Relaxed point defects in InGaAl2N4 (I-42m)

Each is one defect in a periodic cell, named by the atoms that it adds and removes. Nearby atoms may have rearranged, and its site needn't be the most stable one. Unless it was free, the lattice is the bulk crystal's, which may come from another functional.

In in place of one N atom (Al20Ga10In11N39, charge +2, atomic moments summing to 1.3 μB), loosely relaxed in r2SCAN:
80
Lattice="4.5638 0 9.0597 -9.1276 4.5638 0 -4.5638 -9.1276 0" pbc="T T T"
In -4.594 -4.563 0.007
Ga -2.293 -2.279 0.004
N -10.224 -5.939 1.231
N -5.956 -5.665 1.232
N -7.969 -3.307 1.229
N -3.368 -3.336 1.238
N -10.476 -1.317 1.217
N -5.795 -1.235 1.245
N -1.173 -1.212 1.243
N -7.899 1.193 1.241
N -3.292 1.167 1.228
In -3.035 -7.572 1.49
Al -9.106 2.254 2.248
Al -6.958 -4.479 2.286
Al -2.339 -4.532 2.252
Al -9.135 -2.297 2.273
Al -4.586 -2.284 2.265
Al -6.841 -0.023 2.262
Al -2.271 -0.027 2.259
Al -4.471 2.174 2.274
Al -5.005 -6.552 2.524
Al -11.098 -4.961 2.515
N -1.063 -3.534 3.219
N -8.082 -5.647 3.311
N -3.556 -5.579 3.302
N -10.131 -3.54 3.344
N -5.665 -3.495 3.288
N -8.091 -1.067 3.262
N -3.496 -1.084 3.262
N 1.089 -1.144 3.323
N -5.607 1.025 3.283
N -1.141 1.063 3.344
In -2.317 -6.855 4.542
Ga -0.025 -4.57 4.503
In -6.867 -2.259 4.544
In -2.237 -2.284 4.483
Ga -4.543 -0.034 4.521
Ga 0.009 -0.007 4.528
Ga -9.078 -4.59 4.624
Ga -4.595 -4.496 4.579
In -6.808 2.207 4.594
In -2.36 2.264 4.64
N -1.085 -5.624 5.743
N -3.451 -3.486 5.737
N -3.511 -8.082 5.771
N -5.617 -5.636 5.772
N -8.049 -3.496 5.824
N 1.021 -3.499 5.755
N -5.624 -1.052 5.782
N -1.058 -1.068 5.764
N -3.537 1.015 5.823
N -5.614 3.484 5.823
Al -4.467 -2.26 6.711
Al -6.849 0.072 6.728
Al -4.563 -6.861 6.787
Al -0.04 -6.834 6.753
Al -6.826 -4.588 6.778
Al -2.284 -4.564 6.778
Al -0.018 -2.284 6.791
Al -2.266 -0.021 6.794
Al 2.258 -0.01 6.791
Al -4.564 2.25 6.826
N -5.654 -3.383 7.657
N -7.965 -1.114 7.672
N -1.245 -7.885 7.784
N -3.355 -5.786 7.779
N -1.232 -3.352 7.8
N -3.334 -1.225 7.81
N 1.222 -1.237 7.801
N -5.797 1.208 7.83
N -1.207 1.195 7.791
N -3.306 3.313 7.804
Ga -6.651 -2.096 8.526
Ga -2.319 -6.842 9.036
Ga -2.256 2.231 9.047
In -4.589 4.542 8.956
In -4.564 -4.583 9.052
Ga -2.283 -2.292 9.051
In -4.549 -0.006 9.052
In 0 -0.024 9.056

In in place of one N atom (Al20Ga10In11N39, charge +4), loosely relaxed in r2SCAN:
80
Lattice="4.5638 0 9.0597 -9.1276 4.5638 0 -4.5638 -9.1276 0" pbc="T T T"
In -13.676 -4.555 0.011
Ga -2.288 -2.269 0.001
N -10.231 -5.921 1.186
N -5.937 -5.679 1.197
N -7.966 -3.309 1.209
N -3.36 -3.329 1.241
N -10.433 -1.283 1.193
N -5.798 -1.235 1.245
N -7.897 1.207 1.244
N -3.291 1.164 1.219
N -1.179 -1.216 1.259
In -2.865 -7.411 1.772
Al -6.958 -4.473 2.248
Al -2.304 -4.497 2.227
Al -9.093 -2.265 2.235
Al -9.12 2.247 2.25
Al -4.475 2.164 2.243
Al -4.579 -2.276 2.257
Al -6.839 -0.016 2.254
Al -2.286 -0.038 2.257
Al -11.066 -5.102 2.547
Al -5.127 -6.51 2.565
N -3.517 -5.727 3.18
N -10.284 -3.505 3.197
N -1.062 -3.541 3.238
N -8.105 -5.627 3.277
N -5.64 -3.537 3.263
N -8.083 -1.073 3.261
N -3.51 -1.075 3.273
N 1.074 -1.116 3.31
N -5.618 1.051 3.277
N -1.119 1.06 3.324
In -6.847 -2.269 4.519
In -2.247 -2.28 4.484
Ga -9.139 -0.014 4.504
Ga -4.564 -0.026 4.526
Ga -9.095 -4.596 4.601
Ga -4.609 -4.516 4.573
Ga 0.002 -0.012 4.552
In -6.834 2.189 4.619
In -2.399 2.254 4.64
In -2.3 -6.847 4.67
N -3.456 -3.523 5.716
N -3.515 -8.097 5.796
N -5.63 -5.648 5.752
N -1.049 -5.62 5.772
N -8.069 -3.493 5.772
N 1.012 -3.519 5.773
N -5.633 -1.069 5.784
N -1.065 -1.071 5.761
N -3.558 1.025 5.831
N -5.629 3.502 5.792
Al -4.48 -2.286 6.699
Al -6.853 0.055 6.739
Al -4.582 -6.871 6.795
Al -0.016 -6.85 6.777
Al -6.852 -4.586 6.763
Al -2.274 -4.565 6.786
Al -0.021 -2.282 6.794
Al -2.277 -0.027 6.785
Al 2.272 -0.018 6.821
Al -4.58 2.28 6.829
N -5.7 -3.39 7.687
N -7.953 -1.156 7.735
N -1.196 -7.906 7.821
N -3.348 -5.803 7.76
N -1.237 -3.348 7.797
N -3.345 -1.245 7.79
N 1.221 -1.241 7.803
N -5.804 1.216 7.82
N -1.227 1.191 7.786
N -3.33 3.356 7.825
Ga -6.582 -2.043 8.565
Ga -2.318 -6.862 9.018
In -4.537 -4.591 9.021
Ga -2.278 -2.281 9.04
In -4.504 0.039 9.008
In -0.009 -0.027 9.047
Ga -2.27 2.235 9.026
In -0.025 -4.531 9.057

In in place of one N atom (Al20Ga10In11N39, charge -2), loosely relaxed in r2SCAN:
80
Lattice="4.5638 0 9.0597 -9.1276 4.5638 0 -4.5638 -9.1276 0" pbc="T T T"
In -4.562 -4.718 0.024
In -9.191 -4.516 0.018
Ga -6.803 2.302 0.003
N -3.416 -3.382 1.226
N -7.957 -3.282 1.242
N -5.788 -1.231 1.245
N -10.261 -1.091 1.214
N -3.291 1.142 1.234
In -3.279 -7.82 1.288
N -10.172 -5.945 1.265
N -6.018 -5.664 1.271
N -1.282 -1.342 1.257
N -7.838 1.247 1.258
Al -2.32 -4.561 2.234
Al -9.101 2.264 2.249
Al -6.973 -4.476 2.31
Al -4.597 -2.316 2.262
Al -9.149 -2.242 2.256
Al -2.256 -0.052 2.252
Al -6.827 -0.007 2.267
Al -4.443 2.183 2.292
Al -4.895 -6.612 2.457
Al -11.137 -4.826 2.454
N -1.054 -3.522 3.244
N -8.063 -5.662 3.348
N -5.696 -3.47 3.318
N -3.505 -1.113 3.254
N -8.057 -1.038 3.29
N -5.576 1.017 3.285
N -3.586 -5.474 3.354
N -10.019 -3.532 3.386
N 1.101 -1.181 3.357
N -1.2 1.059 3.382
In -2.351 -6.882 4.393
Ga -0.035 -4.572 4.52
In -2.232 -2.291 4.484
Ga -4.52 -0.045 4.507
Ga 0.004 -0.008 4.487
Ga -9.063 -4.587 4.639
Ga -4.589 -4.461 4.611
In -6.887 -2.25 4.588
In -6.803 2.2 4.567
In -2.322 2.288 4.672
N -3.536 -8.066 5.733
N -1.118 -5.651 5.721
N -5.614 -5.597 5.814
N 1.032 -3.494 5.758
N -3.434 -3.447 5.777
N -1.048 -1.076 5.773
N -5.598 -1.034 5.765
N -3.526 0.995 5.809
N -5.627 3.473 5.812
N -8.045 -3.507 5.853
Al -4.467 -2.226 6.739
Al 2.22 -0.007 6.743
Al -6.844 0.051 6.723
Al -0.049 -6.85 6.764
Al -4.545 -6.835 6.786
Al -2.286 -4.579 6.784
Al -6.83 -4.544 6.845
Al -0.02 -2.312 6.794
Al -2.242 -0.008 6.788
Al -4.564 2.233 6.791
N -5.642 -3.312 7.642
N -7.93 -1.129 7.597
N -1.337 -7.893 7.705
N -3.306 3.25 7.729
N -3.374 -5.76 7.809
N -1.207 -3.392 7.823
N -3.289 -1.198 7.807
N 1.204 -1.247 7.787
N -5.798 1.212 7.796
N -1.19 1.214 7.793
Ga -6.681 -2.094 8.749
In 4.425 -0.116 8.916
Ga -2.313 -6.85 9.044
Ga -2.27 -2.309 9.05
In -4.482 0.069 9.039
Ga 2.225 -2.342 9.055
In 0.004 -0.018 9.053

In in place of one N atom (Al20Ga10In11N39, charge +3, atomic moments summing to 0.6 μB), loosely relaxed in r2SCAN:
80
Lattice="4.5638 0 9.0597 -9.1276 4.5638 0 -4.5638 -9.1276 0" pbc="T T T"
In -4.591 -4.548 0.016
Ga -2.292 -2.272 0.005
N -10.204 -5.958 1.176
N -5.94 -5.682 1.233
N -7.972 -3.309 1.215
N -3.366 -3.323 1.247
N -10.458 -1.282 1.209
N -5.801 -1.228 1.243
N -7.899 1.209 1.237
N -3.281 1.157 1.221
N -1.181 -1.219 1.259
In -12.026 -2.985 1.686
Al -9.12 -2.27 2.234
Al -4.46 2.151 2.247
Al -9.115 2.252 2.244
Al -6.955 -4.479 2.265
Al -2.328 -4.507 2.254
Al -4.589 -2.274 2.263
Al -6.847 -0.015 2.25
Al -2.274 -0.032 2.266
Al -4.998 -6.56 2.529
Al -11.024 -5.12 2.54
N -10.279 -3.512 3.21
N -1.056 -3.527 3.234
N -8.127 -5.622 3.285
N -3.536 -5.588 3.296
N -5.664 -3.504 3.276
N -8.097 -1.069 3.255
N -3.511 -1.073 3.271
N 1.089 -1.107 3.296
N -5.626 1.051 3.277
N -1.144 1.069 3.353
Ga -0.021 -4.574 4.504
In -6.859 -2.256 4.527
In -2.247 -2.279 4.484
Ga -4.558 -0.019 4.525
Ga 0.002 0 4.546
In -2.33 -6.823 4.614
Ga -9.116 -4.589 4.608
Ga -4.599 -4.494 4.576
In -6.839 2.192 4.625
In -2.385 2.273 4.629
N -3.45 -3.493 5.735
N -3.504 -8.088 5.787
N -5.626 -5.639 5.755
N -1.062 -5.624 5.76
N -8.075 -3.492 5.777
N 1.014 -3.522 5.776
N -5.635 -1.055 5.78
N -1.059 -1.074 5.761
N -3.548 1.028 5.821
N -5.637 3.495 5.801
Al -4.472 -2.263 6.7
Al -4.574 -6.863 6.785
Al -0.028 -6.843 6.769
Al -6.843 -4.59 6.754
Al -2.276 -4.56 6.782
Al -0.021 -2.285 6.799
Al -6.854 0.048 6.753
Al -2.272 -0.02 6.782
Al 2.267 -0.012 6.818
Al -4.576 2.268 6.823
N -5.669 -3.392 7.644
N -7.951 -1.168 7.738
N -1.206 -7.899 7.815
N -3.341 -5.8 7.763
N -1.231 -3.352 7.806
N -3.34 -1.227 7.8
N 1.219 -1.239 7.804
N -5.805 1.216 7.822
N -1.214 1.19 7.777
N -3.316 3.328 7.796
Ga -6.591 -2.1 8.573
Ga -2.309 -6.85 9.033
In -4.544 -4.589 9.018
Ga -2.282 -2.283 9.044
In -4.531 0.026 9.027
In -0.006 -0.023 9.048
Ga -2.263 2.225 9.016
In -4.563 4.533 9.017

In in place of one N atom (Al20Ga10In11N39, charge +1, atomic moments summing to 0.6 μB), loosely relaxed in r2SCAN:
80
Lattice="4.5638 0 9.0597 -9.1276 4.5638 0 -4.5638 -9.1276 0" pbc="T T T"
In -4.585 -4.579 0.012
Ga -2.283 -2.271 0.003
In -9.153 -0.038 0.013
N -10.237 -5.93 1.246
N -7.963 -3.314 1.233
N -3.366 -3.329 1.233
N -10.499 -1.337 1.229
N -5.793 -1.232 1.242
N -1.153 -1.188 1.218
N -7.906 1.185 1.23
N -3.294 1.173 1.227
N -5.93 -5.682 1.261
In -3.07 -7.619 1.47
Al -9.099 2.266 2.234
Al -6.946 -4.488 2.294
Al -2.35 -4.535 2.264
Al -9.144 -2.308 2.277
Al -4.587 -2.285 2.264
Al -6.847 -0.023 2.255
Al -2.257 -0.016 2.252
Al -4.472 2.18 2.277
Al -11.105 -4.926 2.541
Al -4.927 -6.565 2.564
N -1.058 -3.518 3.206
N -3.49 -1.084 3.249
N -8.072 -5.656 3.318
N -5.68 -3.473 3.298
N 1.091 -1.161 3.335
N -8.098 -1.061 3.256
N -5.607 1.021 3.276
N -3.57 -5.478 3.367
N -10.079 -3.553 3.38
N -1.162 1.063 3.365
In -2.338 -6.857 4.477
Ga -0.035 -4.563 4.497
In -2.234 -2.28 4.478
Ga -4.538 -0.037 4.511
Ga 0.005 -0.007 4.519
Ga -9.06 -4.6 4.639
Ga -4.6 -4.455 4.609
In -6.883 -2.249 4.55
In -6.805 2.201 4.592
In -2.355 2.262 4.646
N -1.104 -5.624 5.72
N -3.509 -8.079 5.756
N -5.612 -5.636 5.775
N -8.043 -3.498 5.841
N -3.443 -3.453 5.758
N 1.02 -3.499 5.753
N -1.057 -1.069 5.771
N -5.624 -1.044 5.775
N -3.536 1.002 5.819
N -5.611 3.472 5.829
Al -0.06 -6.826 6.738
Al -4.465 -2.238 6.722
Al -6.852 0.067 6.732
Al -4.55 -6.858 6.783
Al -6.816 -4.597 6.782
Al -2.285 -4.561 6.774
Al -0.016 -2.287 6.792
Al -2.264 -0.019 6.8
Al 2.254 -0.007 6.779
Al -4.563 2.23 6.825
N -5.624 -3.388 7.627
N -7.977 -1.106 7.645
N -1.269 -7.878 7.761
N -3.351 -5.78 7.787
N -1.226 -3.357 7.806
N -3.331 -1.211 7.824
N 1.222 -1.236 7.797
N -5.8 1.201 7.832
N -1.196 1.198 7.791
N -3.295 3.276 7.774
Ga -6.752 -2.21 8.504
In -9.112 -4.558 8.894
Ga -2.306 -6.835 9.045
Ga -2.257 2.227 9.048
In -4.574 -4.578 9.055
Ga -2.283 -2.295 9.052
In 0.007 -0.023 9.056

In in place of one N atom (Al20Ga10In11N39, charge -1, atomic moments summing to 0.7 μB), loosely relaxed in r2SCAN:
80
Lattice="4.5638 0 9.0597 -9.1276 4.5638 0 -4.5638 -9.1276 0" pbc="T T T"
In -4.581 -4.654 0.021
In -9.174 -4.545 0.019
In -9.092 0.019 0.006
N -3.398 -3.354 1.227
N -7.969 -3.284 1.238
N -1.217 -1.274 1.232
N -10.371 -1.191 1.214
N -5.789 -1.232 1.242
N -3.279 1.147 1.228
N -7.86 1.219 1.245
N -10.172 -5.969 1.259
N -6.011 -5.644 1.259
In -3.241 -7.802 1.367
Al -2.337 -4.549 2.243
Al -9.089 2.269 2.239
Al -6.981 -4.469 2.312
Al -9.161 -2.27 2.268
Al -4.595 -2.302 2.264
Al -6.833 -0.015 2.263
Al -2.247 -0.039 2.25
Al -4.439 2.166 2.294
Al -4.909 -6.567 2.471
Al -11.082 -4.854 2.477
N -1.053 -3.518 3.218
N -3.494 -1.103 3.25
N -8.064 -5.667 3.347
N -5.697 -3.465 3.313
N -8.076 -1.045 3.272
N -5.585 1.009 3.285
N -8.014 3.397 3.338
N -3.585 -5.464 3.357
N -10.012 -3.542 3.41
N -1.17 1.067 3.361
In -2.351 -6.877 4.404
Ga -0.039 -4.568 4.506
In -2.23 -2.291 4.48
Ga -4.526 -0.05 4.513
Ga 0.013 -0.007 4.489
Ga -4.597 -4.453 4.612
In -6.896 -2.248 4.577
In -6.801 2.2 4.574
Ga -9.05 -4.597 4.661
In -2.32 2.272 4.665
N -3.527 -8.066 5.734
N -1.12 -5.641 5.713
N -5.611 -5.607 5.805
N 1.025 -3.5 5.755
N -3.442 -3.443 5.774
N -1.047 -1.072 5.764
N -5.614 -1.04 5.776
N -3.528 0.992 5.813
N -5.621 3.467 5.829
N -8.038 -3.5 5.87
Al -4.471 -2.228 6.742
Al 2.226 -0.006 6.749
Al -6.851 0.055 6.732
Al -4.543 -6.842 6.782
Al -0.062 -6.838 6.752
Al -6.821 -4.565 6.832
Al -2.289 -4.572 6.777
Al -0.02 -2.302 6.79
Al -2.247 -0.014 6.792
Al -4.563 2.223 6.808
N -7.956 -1.123 7.629
N -1.326 -7.882 7.713
N -5.641 -3.338 7.654
N -3.299 3.251 7.746
N -3.369 -5.762 7.8
N -1.216 -3.377 7.812
N -3.304 -1.2 7.817
N 1.21 -1.243 7.787
N -5.799 1.202 7.816
N -1.188 1.206 7.788
Ga -6.714 -2.136 8.674
In -4.647 4.506 8.874
Ga -2.313 -6.838 9.042
Ga -2.277 -2.305 9.051
Ga 2.249 -2.308 9.057
In 0.007 -0.019 9.054
Ga -2.237 2.27 9.059
